Relaxed structures from a DFT study of Ni on Si's site at the Lomer edge dislocation in Si (Fd-3m)

They can include metastable forms and reference structures, such as a clean host or a free molecule. Learned potentials proposed many of the starting structures, and made any amorphous part.

The defect in the dipole's cell (NiSi559), relaxed in r2SCAN:
560
Lattice="19.118 -19.3038 -1.9265 19.1181 19.3038 1.9234 0 0 15.3992" pbc="T T T"
Si 19.45 -6.19 -0.205
Si 21.357 -4.83 -0.052
Si 19.199 -17.257 0.001
Si 21.216 -15.877 0.002
Si 17.39 -15.85 0.002
Si 19.64 -11.771 0.014
Si 23.492 -11.779 0.016
Si 15.93 -11.66 -0.016
Si 12.15 -11.545 -0.006
Si 21.582 -10.416 0.018
Si 25.442 -10.379 0
Si 10.211 -10.289 -0.002
Si 14.082 -10.281 -0.009
Si 17.839 -10.298 -0.03
Si 8.279 -6.474 -0.001
Si 12.124 -6.469 -0.004
Si 15.839 -6.296 -0.011
Si 23.363 -6.183 -0.021
Si 27.331 -6.039 -0.006
Si 31.264 -6.036 -0.003
Si 10.199 -5.24 -0.003
Si 6.493 -5.027 -0.001
Si 13.904 -5.019 -0.006
Si 17.563 -4.767 -0.017
Si 25.261 -4.752 -0.011
Si 33.33 -4.742 -0.002
Si 29.298 -4.576 -0.004
Si 9.001 -1.248 0
Si 11.382 -1.242 0
Si 5.411 -0.771 0.001
Si 1.539 -0.715 0.001
Si 14.959 -0.743 0.002
Si 18.841 -0.694 -0.004
Si 22.717 -0.659 -0.004
Si 35.901 -0.67 -0.002
Si 26.663 -0.542 -0.003
Si 31.958 -0.545 -0.002
Si 19.619 -7.545 1.805
Si 18.847 -18.599 1.927
Si 17.579 -14.496 1.929
Si 21.399 -14.51 1.93
Si 23.405 -13.161 1.94
Si 19.532 -13.128 1.937
Si 15.849 -12.977 1.915
Si 10.204 -9.01 1.923
Si 14.064 -9.002 1.92
Si 17.795 -8.982 1.909
Si 21.537 -8.958 1.895
Si 25.438 -8.936 1.92
Si 29.304 -8.925 1.922
Si 8.269 -7.749 1.924
Si 12.136 -7.745 1.921
Si 15.908 -7.615 1.913
Si 23.454 -7.573 1.914
Si 27.364 -7.484 1.921
Si 10.197 -3.995 1.923
Si 6.584 -3.727 1.925
Si 13.808 -3.719 1.921
Si 21.184 -3.456 1.901
Si 17.373 -3.435 1.923
Si 25.148 -3.351 1.914
Si 33.457 -3.344 1.923
Si 29.303 -3.114 1.921
Si 8.506 -2.482 1.924
Si 11.883 -2.478 1.923
Si 4.987 -2.104 1.926
Si 15.388 -2.08 1.923
Si 19.19 -2.044 1.916
Si 23.036 -2.038 1.903
Si 35.565 -2.023 1.923
Si 27.046 -1.9 1.918
Si 31.561 -1.896 1.922
Si 7.94 1.889 1.927
Si 12.441 1.902 1.926
Si 3.939 2.012 1.928
Si 16.446 2.03 1.924
Si 20.307 2.061 1.922
Si 24.105 2.101 1.923
Si 34.52 2.096 1.924
Si 27.629 2.481 1.922
Si 31.007 2.482 1.923
Si 10.189 3.113 1.926
Si 6.045 3.334 1.929
Si 14.338 3.348 1.924
Si 18.289 3.443 1.923
Si 22.119 3.464 1.923
Si 25.705 3.722 1.924
Si 32.931 3.727 1.923
Si 29.318 3.996 1.922
Si 8.254 7.482 1.925
Si 12.127 7.486 1.924
Si 16.036 7.573 1.923
Si 19.882 7.565 1.923
Si 23.62 7.625 1.922
Si 27.393 7.75 1.922
Si 10.188 8.926 1.925
Si 14.054 8.936 1.924
Si 17.955 8.957 1.924
Si 21.728 8.984 1.923
Si 25.466 9.01 1.922
Si 23.683 12.991 1.923
Si 16.106 13.136 1.924
Si 19.975 13.107 1.924
Si 18.109 14.495 1.924
Si 21.929 14.484 1.924
Si 15.905 -11.673 3.847
Si 19.629 -11.742 3.849
Si 23.46 -11.729 3.847
Si 12.136 -11.551 3.848
Si 25.441 -10.367 3.848
Si 10.202 -10.29 3.848
Si 14.06 -10.287 3.846
Si 17.793 -10.311 3.844
Si 21.54 -10.335 3.841
Si 8.278 -6.474 3.849
Si 12.121 -6.472 3.847
Si 15.831 -6.309 3.843
Si 19.525 -6.198 3.799
Si 23.388 -6.172 3.841
Si 27.342 -6.036 3.846
Si 31.268 -6.035 3.847
Si 10.199 -5.24 3.848
Si 6.493 -5.027 3.849
Si 13.903 -5.021 3.846
Si 17.58 -4.81 3.832
Si 21.385 -4.812 3.834
Si 25.278 -4.742 3.844
Si 33.332 -4.741 3.848
Si 29.304 -4.573 3.847
Si 9.003 -1.25 3.85
Si 11.384 -1.246 3.849
Si 14.967 -0.755 3.849
Si 18.842 -0.704 3.845
Si 22.707 -0.682 3.838
Si 35.901 -0.67 3.848
Si 26.661 -0.547 3.844
Si 31.958 -0.546 3.848
Si 12.833 0.551 3.85
Si 16.777 0.674 3.846
Si 20.654 0.712 3.844
Si 24.522 0.754 3.84
Si 34.094 0.764 3.849
Si 28.123 1.243 3.846
Si 30.506 1.248 3.848
Si 14.215 4.745 3.849
Si 18.112 4.813 3.847
Si 21.932 4.82 3.847
Si 25.615 5.023 3.848
Si 33.034 5.037 3.842
Si 29.325 5.245 3.845
Si 12.152 6.039 3.849
Si 16.108 6.171 3.848
Si 19.978 6.198 3.848
Si 23.687 6.312 3.847
Si 27.401 6.473 3.847
Si 31.248 6.482 3.843
Si 17.954 10.348 3.848
Si 21.726 10.32 3.847
Si 25.462 10.294 3.847
Si 14.053 10.371 3.849
Si 16.034 11.734 3.849
Si 19.879 11.74 3.848
Si 23.616 11.679 3.847
Si 12.124 11.821 3.849
Si 22.117 15.84 3.849
Si 18.289 15.865 3.849
Si 20.307 17.246 3.85
Si 19.197 -17.255 3.852
Si 21.215 -15.876 3.855
Si 17.387 -15.848 3.854
Si 5.412 -0.771 3.852
Si 1.539 -0.715 3.852
Si 7.546 0.54 3.852
Si 3.604 0.661 3.853
Si 10.19 4.575 3.85
Si 6.176 4.724 3.861
Si 8.228 6.035 3.852
Si 18.846 -18.599 5.776
Si 17.58 -14.486 5.776
Si 21.393 -14.498 5.776
Si 19.532 -13.106 5.777
Si 23.387 -13.128 5.777
Si 15.835 -12.985 5.775
Si 10.201 -9.011 5.774
Si 14.058 -9.006 5.773
Si 17.787 -8.981 5.775
Si 21.541 -8.953 5.778
Si 25.44 -8.933 5.774
Si 29.305 -8.925 5.773
Si 8.267 -7.749 5.774
Si 12.133 -7.745 5.774
Si 15.9 -7.616 5.773
Si 19.622 -7.553 5.77
Si 23.46 -7.568 5.774
Si 27.367 -7.482 5.773
Si 10.197 -3.996 5.774
Si 6.585 -3.728 5.775
Si 13.807 -3.722 5.773
Si 17.388 -3.459 5.765
Si 21.201 -3.443 5.768
Si 25.155 -3.345 5.772
Si 33.458 -3.343 5.773
Si 29.306 -3.112 5.773
Si 8.506 -2.484 5.774
Si 11.884 -2.479 5.774
Si 4.987 -2.105 5.776
Si 15.399 -2.093 5.769
Si 19.194 -2.049 5.769
Si 23.046 -2.028 5.769
Si 35.565 -2.023 5.773
Si 27.051 -1.896 5.772
Si 31.562 -1.895 5.773
Si 7.941 1.888 5.779
Si 12.438 1.903 5.771
Si 3.939 2.013 5.779
Si 16.447 2.029 5.771
Si 20.307 2.058 5.769
Si 24.1 2.088 5.769
Si 34.518 2.097 5.774
Si 27.629 2.478 5.771
Si 31.008 2.485 5.77
Si 10.188 3.114 5.774
Si 6.046 3.332 5.783
Si 14.338 3.347 5.773
Si 18.289 3.442 5.771
Si 22.12 3.461 5.77
Si 25.701 3.713 5.77
Si 32.932 3.732 5.769
Si 29.317 3.997 5.77
Si 8.25 7.485 5.775
Si 12.125 7.487 5.774
Si 16.034 7.573 5.773
Si 19.88 7.566 5.772
Si 23.617 7.625 5.772
Si 27.387 7.749 5.772
Si 10.187 8.929 5.774
Si 14.053 8.937 5.774
Si 17.954 8.958 5.773
Si 21.726 8.985 5.772
Si 25.462 9.01 5.772
Si 23.682 12.991 5.773
Si 16.107 13.136 5.774
Si 19.975 13.107 5.774
Si 18.11 14.495 5.774
Si 21.929 14.484 5.774
Si 19.197 -17.254 7.699
Si 21.215 -15.874 7.697
Si 17.388 -15.846 7.698
Si 15.905 -11.672 7.704
Si 19.629 -11.74 7.705
Si 23.458 -11.727 7.707
Si 12.136 -11.552 7.699
Si 25.44 -10.367 7.701
Si 10.2 -10.292 7.699
Si 14.059 -10.287 7.701
Si 17.793 -10.308 7.708
Si 21.538 -10.33 7.718
Si 8.278 -6.475 7.7
Si 12.121 -6.472 7.7
Si 15.83 -6.307 7.701
Si 19.523 -6.193 7.738
Si 23.386 -6.171 7.704
Si 27.341 -6.036 7.699
Si 31.268 -6.035 7.698
Si 10.198 -5.241 7.7
Si 6.493 -5.028 7.7
Si 13.902 -5.02 7.7
Si 17.577 -4.805 7.698
Si 21.385 -4.809 7.703
Si 25.277 -4.742 7.7
Si 33.332 -4.741 7.698
Si 29.304 -4.573 7.698
Si 9.004 -1.254 7.7
Si 11.385 -1.246 7.699
Si 5.412 -0.773 7.701
Si 1.538 -0.715 7.701
Si 14.96 -0.748 7.684
Si 18.843 -0.7 7.692
Si 22.71 -0.676 7.698
Si 35.899 -0.669 7.698
Si 26.664 -0.545 7.699
Si 31.957 -0.544 7.699
Si 7.548 0.535 7.701
Si 12.829 0.554 7.692
Si 3.604 0.659 7.702
Si 16.777 0.676 7.694
Si 20.655 0.716 7.694
Si 24.524 0.758 7.699
Si 34.092 0.765 7.699
Si 28.125 1.246 7.698
Si 30.51 1.253 7.699
Si 10.187 4.577 7.699
Si 6.163 4.743 7.701
Si 14.213 4.745 7.697
Si 18.111 4.813 7.696
Si 21.93 4.819 7.695
Si 25.611 5.021 7.693
Si 33.025 5.03 7.698
Si 29.32 5.242 7.697
Si 8.225 6.039 7.7
Si 12.15 6.039 7.698
Si 16.107 6.171 7.697
Si 19.977 6.198 7.696
Si 23.684 6.311 7.695
Si 27.396 6.471 7.695
Si 31.241 6.478 7.697
Si 17.954 10.348 7.698
Si 21.725 10.32 7.697
Si 25.461 10.293 7.697
Si 14.053 10.371 7.699
Si 16.034 11.734 7.699
Si 19.879 11.74 7.698
Si 23.616 11.679 7.698
Si 12.125 11.821 7.699
Si 22.117 15.839 7.699
Si 18.289 15.865 7.7
Si 20.307 17.245 7.7
Si 18.847 -18.598 9.624
Si 17.58 -14.493 9.624
Si 21.398 -14.507 9.622
Si 23.401 -13.153 9.616
Si 19.532 -13.122 9.619
Si 15.85 -12.974 9.637
Si 10.203 -9.011 9.624
Si 14.063 -9.002 9.627
Si 17.795 -8.977 9.643
Si 25.436 -8.935 9.629
Si 29.303 -8.926 9.624
Si 8.268 -7.749 9.625
Si 12.135 -7.746 9.626
Si 15.906 -7.612 9.633
Si 23.452 -7.571 9.634
Si 27.363 -7.484 9.625
Si 10.197 -3.997 9.626
Si 6.584 -3.728 9.625
Si 13.808 -3.719 9.626
Si 17.358 -3.412 9.594
Si 21.189 -3.444 9.629
Si 25.147 -3.349 9.629
Si 33.456 -3.343 9.623
Si 29.302 -3.113 9.624
Si 8.506 -2.485 9.625
Si 11.882 -2.48 9.626
Si 4.987 -2.105 9.626
Si 15.377 -2.068 9.608
Si 19.19 -2.039 9.62
Si 23.04 -2.029 9.631
Si 35.565 -2.024 9.623
Si 27.046 -1.899 9.625
Si 31.56 -1.895 9.624
Si 7.939 1.89 9.621
Si 12.44 1.903 9.619
Si 3.938 2.014 9.624
Si 16.445 2.031 9.619
Si 20.307 2.061 9.619
Si 24.105 2.101 9.619
Si 34.519 2.099 9.623
Si 27.629 2.483 9.623
Si 31.01 2.487 9.626
Si 10.188 3.114 9.622
Si 6.044 3.336 9.62
Si 14.338 3.348 9.621
Si 18.289 3.443 9.62
Si 22.119 3.464 9.62
Si 25.705 3.723 9.62
Si 32.934 3.734 9.628
Si 29.319 3.999 9.624
Si 8.25 7.486 9.626
Si 12.125 7.487 9.624
Si 16.034 7.573 9.623
Si 19.88 7.564 9.622
Si 23.616 7.623 9.621
Si 27.386 7.746 9.621
Si 10.187 8.929 9.625
Si 14.053 8.936 9.624
Si 17.954 8.957 9.623
Si 21.726 8.984 9.622
Si 25.461 9.009 9.622
Si 23.682 12.99 9.623
Si 16.107 13.136 9.624
Si 19.975 13.107 9.624
Si 18.11 14.494 9.624
Si 21.929 14.483 9.624
Si 21.532 -8.949 9.666
Si 19.614 -7.533 9.735
Si 19.199 -17.257 11.549
Si 21.216 -15.877 11.548
Si 17.39 -15.849 11.549
Si 19.641 -11.764 11.545
Si 23.483 -11.766 11.543
Si 25.441 -10.377 11.55
Si 31.263 -6.036 11.548
Si 17.534 -4.731 11.528
Si 33.329 -4.742 11.548
Si 29.297 -4.576 11.549
Si 9.001 -1.248 11.547
Si 11.382 -1.242 11.548
Si 5.411 -0.771 11.549
Si 1.539 -0.715 11.55
Si 14.958 -0.741 11.54
Si 18.84 -0.693 11.544
Si 22.717 -0.658 11.544
Si 35.901 -0.67 11.547
Si 26.662 -0.542 11.547
Si 31.958 -0.545 11.547
Si 7.545 0.541 11.547
Si 12.828 0.557 11.544
Si 3.603 0.661 11.549
Si 16.776 0.681 11.544
Si 20.654 0.721 11.544
Si 24.53 0.77 11.544
Si 34.094 0.764 11.547
Si 28.124 1.246 11.547
Si 30.507 1.249 11.547
Si 10.19 4.574 11.548
Si 6.173 4.729 11.544
Si 14.214 4.745 11.547
Si 18.111 4.812 11.546
Si 21.931 4.82 11.546
Si 25.615 5.025 11.547
Si 29.325 5.246 11.55
Si 8.228 6.035 11.549
Si 12.151 6.038 11.548
Si 16.107 6.171 11.547
Si 19.977 6.198 11.547
Si 23.686 6.312 11.547
Si 27.4 6.474 11.548
Si 17.954 10.348 11.548
Si 21.725 10.319 11.547
Si 25.462 10.293 11.548
Si 14.052 10.371 11.549
Si 16.034 11.734 11.549
Si 19.879 11.739 11.548
Si 23.616 11.678 11.548
Si 12.123 11.821 11.549
Si 22.117 15.839 11.549
Si 18.288 15.865 11.549
Si 20.307 17.245 11.549
Si 15.933 -11.655 11.57
Si 12.15 -11.545 11.554
Si 21.571 -10.394 11.556
Si 10.211 -10.289 11.551
Si 14.081 -10.281 11.556
Si 17.842 -10.288 11.584
Si 8.278 -6.475 11.55
Si 12.123 -6.47 11.551
Si 15.84 -6.295 11.556
Si 23.354 -6.183 11.568
Si 27.328 -6.039 11.552
Si 10.198 -5.241 11.551
Si 6.493 -5.028 11.55
Si 13.903 -5.02 11.552
Si 21.356 -4.814 11.575
Si 25.256 -4.753 11.556
Si 33.035 5.039 11.555
Si 31.248 6.482 11.551
Si 19.419 -6.124 11.711
Ni 19.797 -7.53 13.414
Si 18.848 -18.599 13.475
Si 17.583 -14.497 13.475
Si 21.399 -14.511 13.475
Si 23.403 -13.156 13.475
Si 19.536 -13.123 13.477
Si 15.841 -12.99 13.475
Si 21.437 -9.069 13.505
Si 10.235 -9.006 13.474
Si 14.142 -8.987 13.473
Si 18.024 -8.883 13.486
Si 25.401 -8.944 13.474
Si 29.292 -8.928 13.472
Si 8.289 -7.751 13.474
Si 12.185 -7.746 13.474
Si 16.031 -7.612 13.473
Si 23.367 -7.613 13.475
Si 27.342 -7.491 13.473
Si 10.193 -3.993 13.474
Si 6.583 -3.725 13.474
Si 13.804 -3.713 13.473
Si 17.349 -3.406 13.468
Si 21.207 -3.405 13.467
Si 25.15 -3.342 13.471
Si 33.457 -3.343 13.472
Si 29.303 -3.112 13.472
Si 8.503 -2.479 13.473
Si 11.878 -2.475 13.473
Si 4.986 -2.103 13.475
Si 15.372 -2.06 13.471
Si 19.183 -2.033 13.469
Si 23.054 -2.005 13.47
Si 35.565 -2.023 13.472
Si 27.049 -1.895 13.471
Si 31.561 -1.895 13.472
Si 7.939 1.889 13.473
Si 12.44 1.903 13.472
Si 3.939 2.013 13.474
Si 16.445 2.031 13.471
Si 20.306 2.063 13.47
Si 24.105 2.101 13.471
Si 34.52 2.096 13.472
Si 27.628 2.481 13.472
Si 31.007 2.483 13.472
Si 10.189 3.113 13.473
Si 6.045 3.334 13.472
Si 14.338 3.348 13.472
Si 18.288 3.443 13.472
Si 22.119 3.465 13.471
Si 25.704 3.722 13.472
Si 32.931 3.727 13.472
Si 29.318 3.997 13.472
Si 8.253 7.482 13.475
Si 12.126 7.485 13.474
Si 16.035 7.572 13.473
Si 19.881 7.565 13.472
Si 23.62 7.624 13.472
Si 27.393 7.75 13.474
Si 10.187 8.926 13.474
Si 14.053 8.936 13.474
Si 17.955 8.957 13.473
Si 21.728 8.984 13.473
Si 25.466 9.01 13.473
Si 23.683 12.99 13.473
Si 16.105 13.136 13.474
Si 19.975 13.107 13.473
Si 18.109 14.494 13.474
Si 21.928 14.483 13.474
Si 7.545 0.541 15.4
Si 12.829 0.556 15.4
Si 3.603 0.661 15.401
Si 16.776 0.68 15.397
Si 20.654 0.72 15.395
Si 24.53 0.769 15.398
Si 34.094 0.764 15.397
Si 28.125 1.246 15.396
Si 30.508 1.249 15.397
Si 10.191 4.573 15.399
Si 6.174 4.726 15.4
Si 14.215 4.744 15.398
Si 18.111 4.812 15.397
Si 21.931 4.82 15.397
Si 25.614 5.024 15.397
Si 33.028 5.028 15.397
Si 29.323 5.243 15.397
Si 8.229 6.033 15.4
Si 12.152 6.038 15.399
Si 16.108 6.17 15.398
Si 19.978 6.198 15.397
Si 23.686 6.311 15.397
Si 27.399 6.473 15.397
Si 31.246 6.478 15.397
Si 17.955 10.348 15.398
Si 21.731 10.32 15.397
Si 25.475 10.295 15.397
Si 14.049 10.371 15.398
Si 16.033 11.733 15.399
Si 19.882 11.739 15.398
Si 23.624 11.678 15.398
Si 12.116 11.82 15.399
Si 22.117 15.84 15.398
Si 18.288 15.865 15.399
Si 20.307 17.246 15.398
